Relaxed surfaces of Pd5TlSe (P4/mmm)

Miller indices refer to the conventional cell with roughly a = 4.1 Å, c = 7.1 Å. A slab's termination, or an adsorbate's site, needn't be the most stable one. Unless it was free, the lattice is the bulk crystal's, which may come from another functional.

A (001) slab (10 Pd, 2 Se and 2 Tl atoms), relaxed in RPBE:
14
Lattice="5.852 0 0 0 5.852 0 0 0 21.6864" pbc="T T F"
Se 0 0 7.561
Pd 1.511 1.511 8.817
Pd 4.341 1.511 8.817
Pd 1.511 4.341 8.817
Pd 4.341 4.341 8.817
Tl 2.926 0 10.843
Tl 0 2.926 10.843
Pd 2.926 2.926 10.835
Pd 0 0 10.852
Pd 1.415 1.415 12.869
Pd 4.437 1.415 12.869
Pd 1.415 4.437 12.869
Pd 4.437 4.437 12.869
Se 2.926 2.926 14.126

A (001) slab with O added as an adsorbate (1 O, 10 Pd, 2 Se and 2 Tl atoms), relaxed in RPBE with the first 9 atoms held:
15
Lattice="5.852 0 0 0 5.852 0 0 0 21.6864" pbc="T T F"
Se 0 0 6.311
Pd 1.511 1.511 7.567
Pd 4.341 1.511 7.567
Pd 1.511 4.341 7.567
Pd 4.341 4.341 7.567
Pd 0 0 9.602
Tl 2.926 0 9.593
Tl 0 2.926 9.593
Pd 2.926 2.926 9.585
Pd 1.422 1.419 11.702
Pd 4.434 1.419 11.701
Pd 1.422 4.433 11.702
Pd 4.434 4.433 11.701
O 0.002 0 12.588
Se 2.93 2.926 12.925

A (001) slab with O added as an adsorbate (1 O, 10 Pd, 2 Se and 2 Tl atoms), relaxed in RPBE with the first 9 atoms held:
15
Lattice="5.852 0 0 0 5.852 0 0 0 21.6864" pbc="T T F"
Se 0 0 6.311
Pd 1.511 1.511 7.567
Pd 4.341 1.511 7.567
Pd 1.511 4.341 7.567
Pd 4.341 4.341 7.567
Pd 0 0 9.602
Tl 2.926 0 9.593
Tl 0 2.926 9.593
Pd 2.926 2.926 9.585
Pd 1.415 1.415 11.639
Pd 4.437 1.415 11.639
Pd 1.415 4.437 11.639
Pd 4.437 4.437 11.639
Se 2.926 2.926 12.847
O 2.926 2.926 14.514

A (001) slab with O added as an adsorbate (1 O, 10 Pd, 2 Se and 2 Tl atoms), relaxed in RPBE with the first 9 atoms held:
15
Lattice="5.852 0 0 0 5.852 0 0 0 21.6864" pbc="T T F"
Se 0 0 6.311
Pd 1.511 1.511 7.567
Pd 4.341 1.511 7.567
Pd 1.511 4.341 7.567
Pd 4.341 4.341 7.567
Pd 0 0 9.602
Tl 2.926 0 9.593
Tl 0 2.926 9.593
Pd 2.926 2.926 9.585
Pd 1.391 1.408 11.647
Pd 4.456 1.411 11.65
Pd 1.413 4.416 11.639
Pd 4.444 4.419 11.638
O 2.929 3.961 13.128
Se 2.921 2.156 13.328

A (001) slab with OH added as an adsorbate (1 H, 1 O, 10 Pd, 2 Se and 2 Tl atoms), relaxed in RPBE with the first 9 atoms held:
16
Lattice="5.852 0 0 0 5.852 0 0 0 21.6864" pbc="T T F"
Se 0 0 6.311
Pd 1.511 1.511 7.567
Pd 4.341 1.511 7.567
Pd 1.511 4.341 7.567
Pd 4.341 4.341 7.567
Pd 0 0 9.602
Tl 2.926 0 9.593
Tl 0 2.926 9.593
Pd 2.926 2.926 9.585
Pd 1.432 4.415 11.593
Pd 4.42 4.415 11.593
Pd 1.475 1.398 11.701
Pd 4.377 1.398 11.701
Se 2.926 2.995 12.938
O 0 1.209 13.265
H 0 0.278 13.555

A (001) slab with OH added as an adsorbate (1 H, 1 O, 10 Pd, 2 Se and 2 Tl atoms), relaxed in RPBE with the first 9 atoms held:
16
Lattice="5.852 0 0 0 5.852 0 0 0 21.6864" pbc="T T F"
Se 0 0 6.311
Pd 1.511 1.511 7.567
Pd 4.341 1.511 7.567
Pd 1.511 4.341 7.567
Pd 4.341 4.341 7.567
Pd 0 0 9.602
Tl 2.926 0 9.593
Tl 0 2.926 9.593
Pd 2.926 2.926 9.585
Pd 1.443 1.444 11.645
Pd 4.408 1.443 11.645
Pd 1.444 4.409 11.645
Pd 4.409 4.408 11.645
O 5.845 -0.001 12.913
Se 2.926 2.926 12.965
H 5.838 5.851 13.886

A (001) slab with OH added as an adsorbate (1 H, 1 O, 10 Pd, 2 Se and 2 Tl atoms), relaxed in RPBE with the first 9 atoms held:
16
Lattice="5.852 0 0 0 5.852 0 0 0 21.6864" pbc="T T F"
Se 0 0 6.311
Pd 1.511 1.511 7.567
Pd 4.341 1.511 7.567
Pd 1.511 4.341 7.567
Pd 4.341 4.341 7.567
Pd 0 0 9.602
Tl 2.926 0 9.593
Tl 0 2.926 9.593
Pd 2.926 2.926 9.585
Pd 1.394 1.394 11.656
Pd 4.455 1.397 11.652
Pd 1.397 4.454 11.652
Pd 4.457 4.457 11.657
Se 2.925 2.925 12.797
O 2.995 3.001 14.693
H 2.347 2.336 14.998

A (001) slab (20 Pd, 4 Se and 4 Tl atoms), relaxed in r2SCAN:
28
Lattice="5.7575 0 0 0 5.7575 0 0 0 28.643" pbc="T T F"
Se 0 0 7.483
Pd 1.479 1.479 8.772
Pd 4.278 1.479 8.772
Pd 1.479 4.278 8.772
Pd 4.278 4.278 8.772
Tl 2.879 0 10.72
Tl 0 2.879 10.72
Pd 0 0 10.836
Pd 2.879 2.879 10.79
Pd 1.431 1.431 12.813
Pd 4.327 1.431 12.813
Pd 1.431 4.327 12.813
Pd 4.327 4.327 12.813
Se 2.879 2.879 14.279
Se 0 0 14.364
Pd 1.448 1.448 15.83
Pd 4.309 1.448 15.83
Pd 1.448 4.309 15.83
Pd 4.309 4.309 15.83
Pd 2.879 2.879 17.807
Pd 0 0 17.853
Tl 2.879 0 17.922
Tl 0 2.879 17.922
Pd 1.4 1.4 19.87
Pd 4.358 1.4 19.87
Pd 1.4 4.358 19.87
Pd 4.358 4.358 19.87
Se 2.879 2.879 21.16

A (001) slab (10 Pd, 2 Se and 2 Tl atoms), relaxed in r2SCAN with the first 7 atoms held:
14
Lattice="4.0712 0 0 0 4.0712 0 0 0 27.107" pbc="T T F"
Pd 0 0 10.761
Tl 2.036 2.036 10.761
Pd 2.036 0 12.785
Pd 0 2.036 12.785
Se 0 0 14.321
Pd 2.036 0 15.857
Pd 0 2.036 15.857
Se 0 0 7.317
Pd 2.036 0 8.735
Pd 0 2.036 8.735
Pd 0 0 17.835
Tl 2.036 2.036 17.916
Pd 2.036 0 19.802
Pd 0 2.036 19.802

A (112) slab (25 Pd, 5 Se and 5 Tl atoms), relaxed in r2SCAN:
35
Lattice="5.7575 0 0 0 9.1578 0 0 0 23.6619" pbc="T T F"
Se 2.879 1.027 7.216
Tl 2.879 5.583 7.182
Pd 1.453 3.176 7.331
Pd 4.304 3.176 7.331
Pd 0 5.588 7.488
Pd 1.499 8.023 7.651
Pd 4.259 8.023 7.651
Pd 1.463 1.245 9.387
Pd 4.295 1.245 9.387
Tl 0 3.721 9.633
Se 0 8.355 9.574
Pd 2.879 3.75 9.675
Pd 1.443 6.212 9.795
Pd 4.314 6.212 9.795
Pd 1.435 8.596 11.644
Pd 4.323 8.596 11.644
Pd 0 1.918 11.831
Tl 2.879 1.918 11.831
Se 2.879 6.497 11.831
Pd 1.435 4.398 12.018
Pd 4.323 4.398 12.018
Pd 1.443 6.782 13.867
Pd 4.314 6.782 13.867
Tl 0 0.116 14.029
Pd 2.879 0.087 13.987
Se 0 4.639 14.088
Pd 1.463 2.592 14.275
Pd 4.295 2.592 14.275
Pd 1.499 4.971 16.011
Pd 4.259 4.971 16.011
Pd 0 7.406 16.174
Pd 1.453 0.66 16.33
Pd 4.304 0.66 16.33
Se 2.879 2.809 16.446
Tl 2.879 7.411 16.48

A (113) slab (60 Pd, 12 Se and 12 Tl atoms), relaxed in r2SCAN:
84
Lattice="11.515 0 0 2.8788 11.1938 0 0 0 25.3888" pbc="T T F"
Se 11.527 2.61 7.229
Pd 7.175 4.444 7.721
Pd 1.457 4.544 7.672
Pd 4.338 4.458 7.724
Pd 10.068 4.532 7.668
Tl 11.512 6.872 7.934
Tl 5.762 6.814 7.978
Pd 2.883 6.819 8.287
Pd 8.631 6.793 8.28
Se 2.929 0.103 8.931
Se 8.593 0.08 8.917
Pd 4.424 9.113 8.924
Pd 7.168 9.117 8.882
Pd 10.092 9.118 8.858
Pd 12.87 9.115 8.9
Pd 1.454 2.123 9.226
Pd 10.066 2.113 9.219
Pd 7.177 2.146 9.309
Pd 4.345 2.157 9.316
Tl 2.882 4.489 10.039
Tl 8.635 4.489 10.036
Pd 5.761 4.51 10.059
Pd 11.515 4.508 10.067
Pd 10.085 6.914 10.636
Pd 12.96 6.904 10.648
Pd 4.315 6.909 10.667
Pd 7.188 6.92 10.66
Se 2.881 9.091 10.828
Se 8.637 9.056 10.853
Pd 4.361 11.126 11.048
Pd 12.919 11.12 11.048
Pd 7.18 11.118 11.061
Pd 10.091 11.11 11.062
Tl 11.516 2.27 11.745
Pd 2.863 2.285 11.838
Tl 5.758 2.289 11.78
Pd 8.652 2.286 11.826
Pd 1.441 4.679 12.483
Pd 4.315 4.69 12.49
Pd 7.189 4.693 12.484
Pd 10.086 4.681 12.478
Se 5.759 6.799 12.698
Se 11.514 6.793 12.691
Pd 4.316 8.913 12.906
Pd 7.187 8.911 12.91
Pd 10.084 8.899 12.905
Pd 12.957 8.902 12.899
Tl 2.878 0.129 13.644
Pd 5.742 0.113 13.563
Tl 8.636 0.109 13.609
Pd 11.531 0.113 13.551
Pd 1.397 2.466 14.341
Pd 4.353 2.472 14.341
Pd 7.181 2.482 14.327
Pd 10.093 2.474 14.327
Se 8.636 4.536 14.536
Se 2.877 4.501 14.561
Pd 4.313 6.688 14.741
Pd 10.085 6.672 14.729
Pd 12.957 6.683 14.721
Pd 7.188 6.678 14.753
Pd 5.758 9.084 15.322
Pd 11.512 9.082 15.329
Tl 2.875 9.103 15.35
Tl 8.637 9.103 15.353
Pd 10.049 0.242 16.072
Pd 7.217 0.252 16.08
Pd 1.425 0.275 16.163
Pd 4.328 0.285 16.17
Se 5.801 2.318 16.472
Se 11.465 2.295 16.458
Pd 1.334 4.479 16.465
Pd 4.402 4.477 16.489
Pd 7.18 4.474 16.53
Pd 10.104 4.475 16.507
Pd 2.874 6.773 17.102
Pd 8.642 6.8 17.109
Tl 11.511 6.778 17.411
Tl 5.761 6.72 17.455
Pd 4.301 9.048 17.717
Pd 7.204 9.06 17.72
Pd 10.097 9.148 17.668
Pd 12.934 9.134 17.664
Se 5.745 10.982 18.159
